Relaxed structures from a DFT study of interstitial H near the interface of amorphous HfO2 on amorphous InGaZn4O7

They can include metastable forms and reference structures, such as a clean host or a free molecule. Learned potentials proposed many of the starting structures, and made any amorphous part.

A periodic cell (Ga22HHf80In22O314Zn88, charge -1), relaxed in HSE06:
527
Lattice="11 11 0 -11 11 0 0 0 26.5684" pbc="T T T"
O -6.593 8.628 0.082
O 4.451 8.629 0.114
O -0.035 7.136 0.545
O 2.983 6.512 0.613
O 2.965 17.481 0.639
O -0.051 18.079 0.564
O -1.247 20.448 0.748
In 1.478 2.571 0.842
O -4.216 8.986 0.886
O 6.84 9.04 0.93
O -1.283 9.504 0.878
In 1.474 13.512 0.851
Zn 0.155 10.797 1.037
Zn -3.661 7.117 1.098
Zn -3.655 18.142 1.092
Zn 0.107 21.844 1.069
O -4.821 5.561 1.293
O -4.83 16.571 1.299
Zn -8.144 8.398 1.356
Zn 2.878 8.402 1.356
O -9.147 9.996 1.426
O 1.871 9.986 1.446
Zn -5.119 12.816 1.428
Zn 5.844 12.862 1.446
O 1.358 4.542 1.457
O -5.845 11 1.481
O 5.147 11.019 1.5
O 1.329 15.471 1.468
In -3.011 10.524 1.553
In 8.053 10.601 1.63
O -0.135 1.741 1.945
Zn 4.408 6.023 1.935
Zn 4.407 16.962 1.947
O -0.15 12.587 2.013
Zn -7.696 11.089 2.139
Zn -0.824 7.922 2.185
Zn 3.315 11.078 2.17
O 7.682 12.614 2.24
Zn -0.837 18.979 2.174
O -3.203 12.445 2.269
Zn -5.463 9.201 2.455
Zn 5.562 9.2 2.456
O -8.391 12.884 2.474
O 2.599 12.867 2.494
O 5.265 14.358 2.537
O -5.637 14.264 2.581
Ga -1.743 2.407 2.715
O -2.131 4.185 2.655
Zn -4.11 4.355 2.689
O -2.128 15.117 2.684
Zn -4.105 15.392 2.695
O -2.576 7.266 2.78
O -6.737 7.825 2.776
O 4.256 7.855 2.802
H 9.535 10.931 2.76
Ga -1.715 13.361 2.756
O -2.568 18.216 2.77
Zn 1.469 5.204 3.225
Zn 1.491 16.15 3.226
O 3.455 5.481 3.623
O 7.007 9.948 3.612
O -3.949 9.974 3.557
Zn 0.925 1.874 3.71
O 0.098 6.518 3.667
Zn 0.964 12.84 3.724
In -7.295 14.227 3.734
O 3.442 16.475 3.652
In 3.699 14.221 3.776
O 0.126 17.381 3.761
O -0.733 9.171 3.928
O -7.01 10.528 3.967
O 3.952 10.589 4.023
O -0.719 19.988 3.975
In -1.984 5.707 4.119
In -1.961 16.681 4.13
O 1.711 3.562 4.427
Zn 8.188 8.596 4.353
Zn -2.808 8.652 4.386
Zn 9.887 10.916 4.441
Zn -5.239 11.222 4.393
Zn 5.755 11.211 4.417
O -1.066 1.953 4.451
Ga 3.699 7.156 4.481
O -1.063 12.873 4.492
O 1.714 14.511 4.473
Ga 3.719 18.164 4.463
O -3.944 4.885 4.616
O 2.197 8.34 4.622
O -3.939 15.872 4.619
O 2.215 19.32 4.638
Zn -0.884 10.937 4.722
Ga 0.4 7.945 4.793
Ga 0.438 18.843 4.836
O -6.023 13.074 5.035
O 5.01 13.082 5.034
O -9.698 11.334 5.058
O 1.254 11.302 5.113
Ga 2.718 10.039 5.196
Ga -8.282 10.052 5.151
Zn -4.679 14.37 5.497
Zn 6.346 14.38 5.505
O -2.752 7.198 5.665
O -5.951 7.423 5.68
O 5.038 7.42 5.687
O -2.766 18.174 5.677
Zn 0.987 4.645 5.937
O -1.005 4.961 5.863
Zn 0.953 15.645 5.937
O -1.04 15.922 5.899
Zn -1.468 3.052 6.06
Zn -4.503 6.153 6.081
O -2.103 10.457 6.137
O 8.925 10.519 6.079
Zn -1.483 14.028 6.107
Zn -4.507 17.146 6.071
O 2.237 6.015 6.445
O -4.995 10.868 6.374
O 6.003 10.87 6.406
O 2.206 16.982 6.49
Ga 1.157 1.314 6.626
O 0.034 7.939 6.583
O 0.043 18.895 6.625
Ga 1.172 12.334 6.671
O -3.273 13.427 6.75
Zn -5.673 9.009 6.771
Zn 5.346 9.002 6.774
Zn -6.372 12.29 6.77
Zn 4.654 12.316 6.776
O 7.738 13.447 6.753
O 0.401 2.943 6.929
O -7.651 9.637 6.862
O 3.321 9.564 6.895
Ga 7.678 11.536 6.941
O -5.658 15.536 6.903
O 5.34 15.526 6.908
Ga -3.341 11.523 6.957
O 0.396 13.947 6.955
In -1.564 6.559 7.316
In -1.579 17.551 7.333
Zn -0.858 20.569 7.283
Zn -0.855 9.564 7.369
O -8.182 12.196 7.44
O 2.839 12.16 7.429
Zn 3.668 5.27 7.508
Zn 3.666 16.255 7.511
Zn 1.89 7.549 7.65
O -10.797 11.199 7.742
Zn 1.843 18.489 7.707
O 0.165 11.233 7.753
O -3.385 5.535 8.001
O -3.383 16.521 8.029
O -4.68 8.35 8.369
O 6.326 8.346 8.375
In -4.438 14.664 8.432
In 6.575 14.665 8.431
Ga 2.65 10.442 8.479
Ga -8.355 10.453 8.459
O -5.762 13.023 8.498
O 5.238 13.029 8.51
Zn 0.628 3.878 8.709
O -0.334 5.575 8.734
O 7.706 11.267 8.747
Zn 0.634 14.891 8.731
O -1.627 19.416 8.729
O -1.628 8.388 8.761
O -3.307 11.26 8.763
O -0.326 16.586 8.752
O 2.588 4.13 8.947
O 3.502 6.876 8.903
O 1.486 9.035 8.877
O 3.51 17.861 8.908
O 1.527 20.018 8.893
O 2.594 15.117 8.964
Zn -7.695 13.337 9.209
Zn 3.316 13.333 9.227
Ga 0.259 0.905 9.447
Zn -6.392 8.355 9.48
Zn 4.618 8.352 9.487
Ga 0.254 11.912 9.468
In -4.279 6.463 9.62
O 4.191 10.25 9.609
O -6.811 10.253 9.6
Zn -5.27 11.538 9.618
Zn 5.742 11.533 9.607
In -4.28 17.457 9.636
O -0.314 2.57 9.809
In -3.319 9.342 9.81
In 7.694 9.345 9.795
O -0.31 13.579 9.828
O -8.953 11.742 9.856
O 2.05 11.746 9.853
O -5.65 15.886 10.054
O 5.365 15.884 10.058
In -0.082 8.928 10.288
In -0.084 19.93 10.25
O -0.876 10.862 10.405
O 10.126 10.863 10.393
Zn 8.265 12.349 10.429
Zn -2.752 12.352 10.442
O -3.637 14.119 10.411
O 7.372 14.114 10.406
In 3.307 5.49 10.476
Ga -0.739 5.917 10.465
In 3.322 16.484 10.485
Ga -0.738 16.921 10.483
O -2.584 6.115 10.885
O -4.951 7.986 10.871
O 6.05 7.984 10.877
O -2.583 17.116 10.897
O -6.927 13.083 11.044
O 0.493 7.125 11.09
O -4.105 10.984 11.098
O 6.902 10.981 11.085
O 4.078 13.078 11.059
O 0.489 18.14 11.088
Zn -5.432 14.336 11.373
Zn 5.579 14.33 11.374
O -2.086 8.865 11.493
In -7.669 10.973 11.533
In 3.336 10.974 11.543
O -2.083 19.863 11.481
Zn -2.583 4.264 11.636
Zn -2.586 15.263 11.642
O -0.585 4.548 11.709
O -0.584 15.553 11.726
Zn -0.236 2.62 11.767
Zn -0.24 13.625 11.783
O -9.395 9.812 11.961
O 1.604 9.805 11.952
O 2.293 4.6 12.097
O 3.704 6.903 12.095
O 2.295 15.599 12.102
O 3.702 17.905 12.096
Zn 2.046 7.952 12.172
Zn -1.586 10.612 12.248
Zn 9.428 10.605 12.239
Zn 2.04 18.956 12.167
O -1.924 12.595 12.301
O 9.081 12.59 12.294
Zn -8.251 13.667 12.403
Zn 2.75 13.668 12.41
Zn -2.705 7.382 12.551
Ga -5.842 7.947 12.585
Ga 5.158 7.945 12.59
O -6.289 9.736 12.596
O 4.715 9.736 12.597
Zn -2.704 18.39 12.555
Zn -4.633 10.785 12.949
Zn 6.377 10.781 12.938
O 1.02 1.839 12.974
O 1.021 12.835 12.979
Zn 0.548 5.45 13.072
Zn 0.556 16.449 13.084
O -5.856 15.011 13.176
O 5.145 15.01 13.175
O -4.462 7.029 13.431
O 6.539 7.029 13.436
O -7.272 11.941 13.459
O 3.723 11.937 13.468
O -2.822 4.098 13.562
Zn 3.479 5.112 13.632
O -2.823 15.099 13.568
Zn 3.484 16.113 13.635
Zn -9.949 10.859 13.693
Zn 1.05 10.858 13.697
O 1.388 7.121 13.787
O -4.459 12.618 13.789
O 6.541 12.616 13.781
O 1.391 18.122 13.787
O -1.451 6.659 13.886
O -0.798 9.971 13.884
Ga -2.732 13.272 13.871
Ga 8.271 13.269 13.86
O -1.453 17.662 13.891
O -0.799 20.97 13.882
Zn -4.511 5.084 13.984
Zn -4.513 16.085 13.987
Zn -0.257 8.12 14.341
O -3.831 9.595 14.29
O 7.171 9.595 14.287
Zn -0.254 19.121 14.34
O 2.953 3.199 14.407
O 2.955 14.198 14.412
O -0.073 4.269 14.639
Zn -6.927 10.265 14.611
Zn 4.076 10.263 14.617
O -0.072 15.267 14.644
O -6.485 8.206 14.734
O 4.514 8.206 14.734
Hf -6.194 13.238 14.681
Hf 4.809 13.237 14.681
O -8.813 9.727 14.907
O 2.186 9.726 14.906
Hf 1.132 2.69 14.981
Hf 1.133 13.689 14.986
O -1.693 12.531 15.19
O 9.303 12.531 15.186
Hf -1.72 5.26 15.355
O 3.104 5.759 15.448
Hf 2.576 7.715 15.431
Hf -2.257 10.329 15.381
Hf 8.744 10.33 15.379
Hf -1.721 16.261 15.357
O 3.104 16.759 15.449
Hf 2.578 18.716 15.432
Hf -4.491 7.849 15.533
Hf 6.51 7.849 15.535
O -3.73 5.897 15.617
O -10.026 11.856 15.591
O 0.975 11.857 15.598
O -3.731 16.896 15.621
O -6.229 11.695 16.023
O 4.774 11.697 16.026
O -5.897 14.772 16.042
O 5.106 14.772 16.041
O -2.524 8.349 16.113
O -2.527 19.351 16.115
O -2.804 3.766 16.239
O 0.645 7.95 16.166
O -2.803 14.764 16.241
O 0.646 18.951 16.165
O -3.464 11.469 16.547
O 7.538 11.468 16.549
O -0.751 10 16.626
O -0.751 21.001 16.625
O 1.825 3.311 16.805
O 1.825 14.312 16.808
Hf -9.692 10.28 16.866
Hf 1.308 10.28 16.87
O -5.606 6.577 17.02
O 5.394 6.579 17.02
O -5.124 9.108 17.01
O 5.873 9.111 17.009
Hf 3.385 4.621 17.123
O -1.175 6.032 17.133
Hf 3.385 15.623 17.124
O -1.175 17.033 17.134
O -8.098 8.768 17.201
O 2.901 8.769 17.2
Hf -2.27 13.071 17.234
Hf 8.731 13.072 17.23
Hf -4.401 4.718 17.378
Hf -4.4 15.718 17.382
Hf -0.902 8.041 17.47
Hf -0.902 19.042 17.469
Hf -5.149 11.075 17.667
Hf 5.852 11.076 17.671
O -0.748 3.512 18.053
O -9.059 11.704 18.07
O 1.942 11.703 18.077
O -0.75 14.513 18.061
Hf -6.522 7.928 18.193
Hf 4.478 7.931 18.191
O -0.845 1.037 18.295
O 2.982 6.221 18.306
O -0.843 12.036 18.295
O -3.755 13.865 18.336
O 7.247 13.865 18.334
O 2.982 17.221 18.307
Hf 0.908 2.305 18.514
Hf 0.908 13.307 18.514
O -6.114 15.262 18.498
O 4.887 15.262 18.496
O 0.323 9.402 18.649
O 0.322 20.401 18.649
O -3.313 5.809 18.745
O -3.312 16.806 18.745
O -2.251 8.669 18.915
O -2.25 19.669 18.916
O -6.257 9.879 18.968
O 4.738 9.883 18.968
O -3.495 11.298 19.004
O 7.505 11.295 19.008
O 2.328 3.797 19.199
Hf -1.442 5.091 19.188
O -5.912 12.485 19.206
O 5.093 12.487 19.209
O 2.327 14.799 19.203
Hf -1.441 16.098 19.192
O 0.319 6.872 19.335
O 0.317 17.866 19.333
Hf -1.633 10.606 19.57
Hf 9.37 10.605 19.569
O -5.354 7.424 19.832
O 5.651 7.434 19.829
Hf 1.862 5.678 20.071
Hf -6.812 14.223 20.088
Hf 4.191 14.228 20.089
Hf 1.86 16.679 20.074
Hf -3.33 7.682 20.292
Hf 7.673 7.692 20.3
Hf -3.787 12.985 20.321
Hf 7.215 12.983 20.324
O -2.336 3.625 20.37
Hf 1.076 8.762 20.367
O -2.342 14.633 20.377
Hf 1.081 19.765 20.367
O 0.641 1.994 20.517
O 0.637 12.998 20.517
O 2.778 7.572 20.592
O -8.597 10.308 20.552
O 2.403 10.304 20.568
Hf -6.64 10.966 20.556
Hf 4.359 10.972 20.556
O 2.78 18.571 20.592
O -0.041 4.675 20.718
O -0.044 15.673 20.724
O -2.007 12.123 20.842
O 8.994 12.116 20.846
O -2 6.399 20.919
O -1.999 17.406 20.925
O -0.113 10.338 21.052
O -5.101 14.412 21.101
O 5.903 14.413 21.101
O -0.109 21.337 21.055
O 3.57 4.986 21.176
O -7.662 12.658 21.187
O 3.333 12.663 21.178
O 3.575 15.99 21.177
O -2.637 9.513 21.281
O 8.36 9.513 21.277
O -4.833 11.514 21.42
O 6.162 11.519 21.43
Hf -0.977 2.729 21.572
Hf -0.98 13.736 21.568
Hf -6.301 7.388 21.667
Hf 4.702 7.397 21.661
Hf -9.41 11.7 21.844
Hf 1.585 11.707 21.836
O -6.272 9.442 21.888
O 4.72 9.453 21.895
O -4.276 7.982 22.149
O -0.033 7.99 22.065
O -0.033 18.997 22.061
O 6.715 7.995 22.157
O 1.417 5.957 22.3
O 1.416 16.959 22.298
Hf -0.76 5.893 22.449
Hf -0.757 16.894 22.46
O -5.249 5.885 22.628
O 5.744 5.888 22.617
O 7.863 13.54 22.649
Hf -4.385 10.037 22.703
Hf 6.596 10.048 22.727
O -3.146 13.537 22.65
Hf -1.1 9.864 22.849
Hf -1.121 20.859 22.837
O -0.146 1.164 22.936
O -0.148 12.162 22.937
O 1.755 3.281 22.977
O -9.297 9.731 23.002
O 1.635 9.731 23.012
O 1.75 14.279 22.978
Hf -4.447 15.08 22.958
Hf 6.554 15.072 22.961
Hf 2.975 4.7 23.132
Hf 2.971 15.703 23.134
O -0.685 3.952 23.183
O -0.691 14.947 23.19
O 3.572 7.301 23.342
O -2.71 5.499 23.42
O -2.719 16.495 23.416
O 3.563 18.27 23.351
Hf 1.542 7.717 23.468
O -2.702 10.892 23.543
O 8.292 10.896 23.549
Hf 1.531 18.729 23.471
O -6.365 14.496 23.623
O 4.632 14.491 23.618
O -2.152 8.28 23.783
O -8.651 12.014 23.791
O 2.362 12.004 23.777
O -2.167 19.282 23.783
Hf -3.874 7.082 24.087
Hf -3.87 18.085 24.087
O -5.257 11.604 24.217
O 5.759 11.601 24.235
Hf 0.566 2.466 24.488
O -0.029 6.731 24.477
O -4.916 8.902 24.478
O 6.062 8.896 24.5
Hf 0.556 13.473 24.486
O -0.03 17.707 24.463
Hf -3.235 12.513 24.634
O -0.204 9.671 24.74
Hf 7.775 12.512 24.658
O -0.172 20.624 24.675
O 2.478 5.709 24.84
Hf -6.931 12.898 24.843
Hf 4.068 12.896 24.844
Zn -1.834 4.145 24.881
O -3.803 14.585 24.948
O 7.201 14.585 24.948
Zn -1.847 15.141 24.885
O 2.47 16.671 24.859
Hf -9.148 10.439 25.013
Hf 1.86 10.445 25.003
O -1.438 2.12 25.088
O -1.449 13.104 25.085
O -5.389 6.126 25.23
O 5.61 6.118 25.226
O 2.174 8.428 25.278
O 2.156 19.407 25.288
Hf 3.946 7.193 25.44
Hf -7.084 7.155 25.454
O 2.421 2.913 25.599
Hf -1.144 8.107 25.644
O 2.41 13.895 25.603
O 0.023 4.12 25.731
O -7.316 11.037 25.731
O 3.692 11.029 25.728
O -0.001 15.098 25.74
Hf -1.138 19.1 25.652
O -2.8 7.006 25.902
O -2.807 17.999 25.898
O 0.817 0.887 26.029
Hf -5.423 10.196 26.033
O 0.822 11.889 26.042
Hf 5.61 10.214 26.073
Zn -5.075 15.414 26.246
Zn 5.935 15.414 26.245
O -3.693 11.383 26.285
O 7.346 11.386 26.308
O 5.127 13.618 26.347
Hf 1.114 5.671 26.384
O -5.867 13.613 26.356
Hf 1.101 16.635 26.405
